Relaxed structures: I41/amd YPO4(100) on R-3m RbHoS2(0001)

2 cells of YPO4(100) on 6 of RbHoS2(0001), with [010] along [1-100]; the film is strained by +1.6% and +0.2% in the plane and −0.1% along its normal. The learned potential PET-MAD placed the film on the substrate, for up to three pairs of terminations. DFT then relaxed up to 6 Å on each side of the interface, with the rest of the substrate held and the rest of the film rigid, and the same atoms of each slab alone.

The interface (18 Ho, 96 O, 24 P, 18 Rb, 36 S and 24 Y atoms), relaxed in r2SCAN+rVV10:
216
Lattice="-6.0337 -3.4836 0 6.0337 -10.4507 0 0 0 57.6" pbc="T T F"
Rb 1.987 -10.465 6.675
Rb -0.024 -6.981 6.675
Rb -2.035 -3.498 6.675
S 4.013 -11.615 8.731
S 2.002 -8.131 8.731
S -0.009 -4.648 8.731
S 0.001 -11.609 8.754
S -2.011 -8.125 8.754
S -4.022 -4.642 8.754
Ho 1.989 -12.784 10.238
Ho -0.022 -9.3 10.238
Ho 4.033 -9.284 10.2
Ho -2.034 -5.817 10.238
Ho 2.021 -5.801 10.2
Ho 0.01 -2.317 10.2
S 6.018 -10.457 11.713
S 2.022 -10.442 11.714
S 0.01 -6.958 11.714
S 4.006 -6.974 11.713
S -2.001 -3.474 11.714
S 1.995 -3.49 11.713
Rb 0 -11.612 14.027
Rb -2.011 -8.128 14.027
Rb 2.011 -8.128 14.027
Rb -4.022 -4.645 14.027
Rb 0 -4.645 14.027
Rb -2.011 -1.161 14.027
S 0 -9.29 16.364
S 4.022 -9.29 16.364
S -2.011 -5.806 16.364
S 2.011 -5.806 16.364
S -4.022 -2.322 16.364
S 0 -2.322 16.364
Ho 2.011 -10.451 17.829
Ho 0 -6.967 17.829
Ho 4.022 -6.967 17.829
Ho -2.011 -3.484 17.829
Ho 2.011 -3.484 17.829
Ho 0 0 17.829
S 0 -11.612 19.294
S -2.011 -8.128 19.294
S 2.011 -8.128 19.294
S -4.022 -4.645 19.294
S 0 -4.645 19.294
S -2.011 -1.161 19.294
Rb 0 -9.29 21.631
Rb 4.022 -9.29 21.631
Rb -2.011 -5.806 21.631
Rb 2.011 -5.806 21.631
Rb -4.022 -2.322 21.631
Rb 0 -2.322 21.631
S 2.005 -10.458 23.961
S -2.006 -10.443 23.966
S -4.015 -6.963 23.982
S -0.021 -6.97 23.978
S -6.019 -3.485 23.967
S -2.023 -3.502 23.98
Ho -0.016 -11.633 25.432
Ho 2.026 -8.113 25.409
Ho -1.99 -1.161 25.421
Ho -2.044 -8.137 25.463
Ho -4.037 -4.66 25.475
Ho 0.014 -4.638 25.452
S 2.006 -12.755 26.905
S 0.003 -9.306 26.866
S 4.022 -9.291 26.898
S 2.004 -5.819 26.911
S 0.001 -2.316 26.882
S -2.004 -5.817 26.953
Rb 1.996 -10.387 28.884
Rb 0.039 -7.11 28.964
Rb -1.996 -3.407 28.964
O -0.628 -9.245 31.363
O 2.092 -7.138 31.362
O -3.667 -4.032 31.378
O -0.907 -1.904 31.377
O 0.316 -13.348 32.496
O 2.379 -12.14 32.462
O 2.101 -9.476 32.457
P -1.158 -8.383 32.488
O 4.158 -8.259 32.475
O -2.694 -8.128 32.478
P 2.621 -8.005 32.484
O -0.636 -6.912 32.46
O -0.917 -4.244 32.461
P -4.182 -3.156 32.498
O 1.146 -3.036 32.496
P -0.389 -2.777 32.499
Y 0.293 -10.947 32.599
Y 4.184 -10.665 32.596
Y -2.72 -5.721 32.592
Y 1.169 -5.437 32.594
O -0.708 -9.163 33.77
O 2.171 -7.226 33.768
O -3.723 -3.934 33.778
O -0.846 -1.999 33.779
O 0.62 -11.479 34.782
O 3.861 -10.13 34.781
O -2.397 -6.256 34.78
O 0.844 -4.907 34.781
P 1.11 -12.327 35.982
Y -0.406 -9.704 35.986
P 3.372 -9.284 35.982
O 1.845 -9.064 35.982
O -2.484 -8.533 35.983
O 3.947 -7.853 35.983
O -0.381 -7.323 35.982
P -1.908 -7.102 35.981
Y 1.87 -6.683 35.984
Y -3.423 -4.479 35.986
P 0.355 -4.059 35.982
O -1.171 -3.839 35.983
O -5.5 -3.307 35.984
O 0.931 -2.628 35.984
O -3.398 -2.096 35.983
Y -1.147 -1.457 35.987
O 0.634 -11.495 37.187
O 3.847 -10.116 37.188
O -2.382 -6.27 37.187
O 0.83 -4.891 37.188
O -0.677 -9.245 38.214
O 2.141 -7.143 38.214
O -3.694 -4.019 38.214
O -0.876 -1.917 38.214
O 0.336 -13.407 39.414
O 2.436 -12.202 39.416
Y 0.354 -11.023 39.415
Y 4.128 -10.589 39.415
O 2.046 -9.411 39.416
P -1.156 -8.406 39.415
O -2.681 -8.182 39.414
O 4.145 -8.203 39.414
P 2.62 -7.981 39.415
O -0.581 -6.976 39.416
Y -2.663 -5.798 39.415
Y 1.111 -5.364 39.415
O -0.971 -4.186 39.416
P -4.173 -3.18 39.415
O 1.128 -2.978 39.414
P -0.397 -2.756 39.415
O -0.679 -9.245 40.616
O 2.143 -7.141 40.615
O -3.696 -4.02 40.616
O -0.874 -1.915 40.615
O 0.633 -11.497 41.642
O 3.848 -10.116 41.643
O -2.384 -6.272 41.642
O 0.831 -4.89 41.643
P 1.112 -12.335 42.843
Y -0.398 -9.718 42.844
P 3.369 -9.277 42.844
O 1.844 -9.053 42.843
O -2.48 -8.54 42.845
O 3.944 -7.847 42.844
O -0.38 -7.332 42.843
P -1.905 -7.11 42.843
Y 1.862 -6.669 42.843
Y -3.414 -4.493 42.844
P 0.352 -4.051 42.844
O -1.173 -3.828 42.843
O -5.496 -3.315 42.845
O 0.927 -2.622 42.844
O -3.397 -2.107 42.843
Y -1.154 -1.443 42.843
O 0.634 -11.495 44.044
O 3.847 -10.116 44.045
O -2.382 -6.27 44.044
O 0.83 -4.891 44.045
O -0.677 -9.245 45.071
O 2.141 -7.143 45.071
O -3.694 -4.019 45.071
O -0.876 -1.917 45.071
O 0.338 -13.42 46.274
O 2.438 -12.211 46.276
Y 0.363 -11.039 46.279
Y 4.117 -10.574 46.279
O 2.041 -9.402 46.275
P -1.154 -8.415 46.278
O -2.679 -8.195 46.274
O 4.142 -8.193 46.275
P 2.616 -7.973 46.278
O -0.578 -6.985 46.276
Y -2.654 -5.813 46.279
Y 1.1 -5.349 46.279
O -0.976 -4.177 46.275
P -4.17 -3.19 46.278
O 1.125 -2.967 46.275
P -0.401 -2.747 46.278
O -0.666 -9.262 47.476
O 2.127 -7.125 47.475
O -3.683 -4.036 47.476
O -0.89 -1.9 47.475
O 0.67 -11.578 48.488
O 3.809 -10.041 48.488
O -2.347 -6.352 48.488
O 0.792 -4.816 48.488
Y -0.349 -9.809 49.655
Y 1.811 -6.584 49.657
Y -3.366 -4.584 49.655
Y -1.206 -1.359 49.657
P 1.122 -12.359 49.773
P 3.354 -9.259 49.773
O 1.82 -8.99 49.781
O -2.429 -8.597 49.784
O 3.89 -7.796 49.785
O -0.36 -7.402 49.784
P -1.895 -7.133 49.773
P 0.338 -4.034 49.773
O -1.197 -3.765 49.781
O -5.445 -3.372 49.784
O 0.873 -2.571 49.785
O -3.377 -2.177 49.784
O 0.615 -11.479 50.892
O 3.86 -10.139 50.892
O -2.402 -6.253 50.892
O 0.843 -4.913 50.892

The strained slab of I41/amd YPO4(100) alone (96 O, 24 P and 24 Y atoms), relaxed in r2SCAN+rVV10:
144
Lattice="-6.0337 -3.4836 0 6.0337 -10.4507 0 0 0 33.6" pbc="T T F"
O -0.66 -9.27 7.04
O 2.122 -7.122 7.04
O -3.677 -4.045 7.04
O -0.895 -1.896 7.04
O 0.313 -13.344 8.143
O 2.382 -12.15 8.142
O 2.097 -9.467 8.143
O 4.166 -8.273 8.142
O -2.704 -8.118 8.143
O -0.635 -6.924 8.142
O -0.919 -4.242 8.143
O 1.149 -3.048 8.142
P -1.169 -8.389 8.159
P 2.631 -8.003 8.159
P -4.186 -3.164 8.159
P -0.386 -2.777 8.159
Y 0.304 -10.94 8.27
Y 4.175 -10.677 8.27
Y -2.713 -5.714 8.27
Y 1.158 -5.452 8.27
O -0.72 -9.168 9.444
O 2.182 -7.223 9.444
O -3.736 -3.942 9.444
O -0.835 -1.998 9.444
O 0.619 -11.481 10.452
O 3.863 -10.134 10.453
O -2.398 -6.255 10.452
O 0.846 -4.908 10.453
P 1.109 -12.328 11.652
Y -0.407 -9.705 11.654
P 3.373 -9.286 11.653
O 1.846 -9.066 11.652
O -2.484 -8.533 11.655
O 3.949 -7.855 11.654
O -0.381 -7.323 11.651
P -1.907 -7.102 11.652
Y 1.872 -6.684 11.654
Y -3.424 -4.479 11.654
P 0.356 -4.061 11.653
O -1.171 -3.84 11.652
O -5.501 -3.308 11.655
O 0.932 -2.63 11.654
O -3.398 -2.098 11.651
Y -1.145 -1.459 11.654
O 0.635 -11.496 12.858
O 3.847 -10.117 12.859
O -2.382 -6.271 12.858
O 0.83 -4.892 12.859
O -0.677 -9.245 13.885
O 2.142 -7.143 13.885
O -3.693 -4.02 13.885
O -0.875 -1.918 13.885
O 0.337 -13.408 15.085
O 2.437 -12.203 15.087
Y 0.355 -11.024 15.086
Y 4.128 -10.59 15.086
O 2.046 -9.412 15.087
P -1.156 -8.406 15.086
O -2.68 -8.183 15.085
O 4.146 -8.204 15.085
P 2.621 -7.982 15.085
O -0.58 -6.977 15.087
Y -2.662 -5.799 15.086
Y 1.111 -5.365 15.086
O -0.97 -4.187 15.087
P -4.173 -3.181 15.086
O 1.129 -2.978 15.085
P -0.396 -2.756 15.085
O -0.678 -9.246 16.287
O 2.144 -7.141 16.286
O -3.695 -4.021 16.287
O -0.873 -1.916 16.286
O 0.633 -11.498 17.313
O 3.849 -10.116 17.314
O -2.383 -6.272 17.313
O 0.832 -4.891 17.314
P 1.113 -12.336 18.514
Y -0.397 -9.719 18.515
P 3.369 -9.277 18.515
O 1.845 -9.054 18.514
O -2.479 -8.541 18.516
O 3.945 -7.848 18.515
O -0.38 -7.333 18.514
P -1.904 -7.111 18.514
Y 1.863 -6.67 18.514
Y -3.414 -4.494 18.515
P 0.353 -4.052 18.515
O -1.172 -3.828 18.514
O -5.496 -3.316 18.516
O 0.928 -2.623 18.515
O -3.396 -2.108 18.514
Y -1.154 -1.444 18.514
O 0.635 -11.496 19.715
O 3.847 -10.117 19.716
O -2.382 -6.271 19.715
O 0.83 -4.892 19.716
O -0.677 -9.245 20.742
O 2.142 -7.143 20.742
O -3.693 -4.02 20.742
O -0.875 -1.918 20.742
O 0.338 -13.421 21.945
O 2.439 -12.211 21.946
O 2.041 -9.403 21.946
P -1.153 -8.416 21.949
O -2.678 -8.196 21.945
O 4.143 -8.193 21.946
P 2.617 -7.973 21.948
O -0.578 -6.986 21.946
O -0.976 -4.178 21.946
P -4.17 -3.19 21.949
O 1.126 -2.968 21.946
P -0.4 -2.748 21.948
Y 0.364 -11.039 21.95
Y 4.118 -10.575 21.95
Y -2.653 -5.814 21.95
Y 1.101 -5.35 21.95
O -0.665 -9.262 23.147
O 2.128 -7.126 23.146
O -3.682 -4.037 23.147
O -0.889 -1.901 23.146
O 0.671 -11.578 24.158
O 3.81 -10.042 24.159
O -2.346 -6.353 24.158
O 0.793 -4.816 24.159
Y -0.349 -9.81 25.326
Y 1.812 -6.585 25.328
Y -3.365 -4.585 25.326
Y -1.205 -1.36 25.328
P 1.123 -12.36 25.444
P 3.355 -9.26 25.443
P -1.894 -7.134 25.444
P 0.338 -4.035 25.443
O 1.82 -8.991 25.452
O -2.428 -8.598 25.455
O 3.89 -7.797 25.456
O -0.359 -7.403 25.455
O -1.196 -3.765 25.452
O -5.445 -3.373 25.455
O 0.873 -2.572 25.456
O -3.376 -2.177 25.455
O 0.616 -11.479 26.563
O 3.861 -10.14 26.562
O -2.401 -6.254 26.563
O 0.844 -4.914 26.562
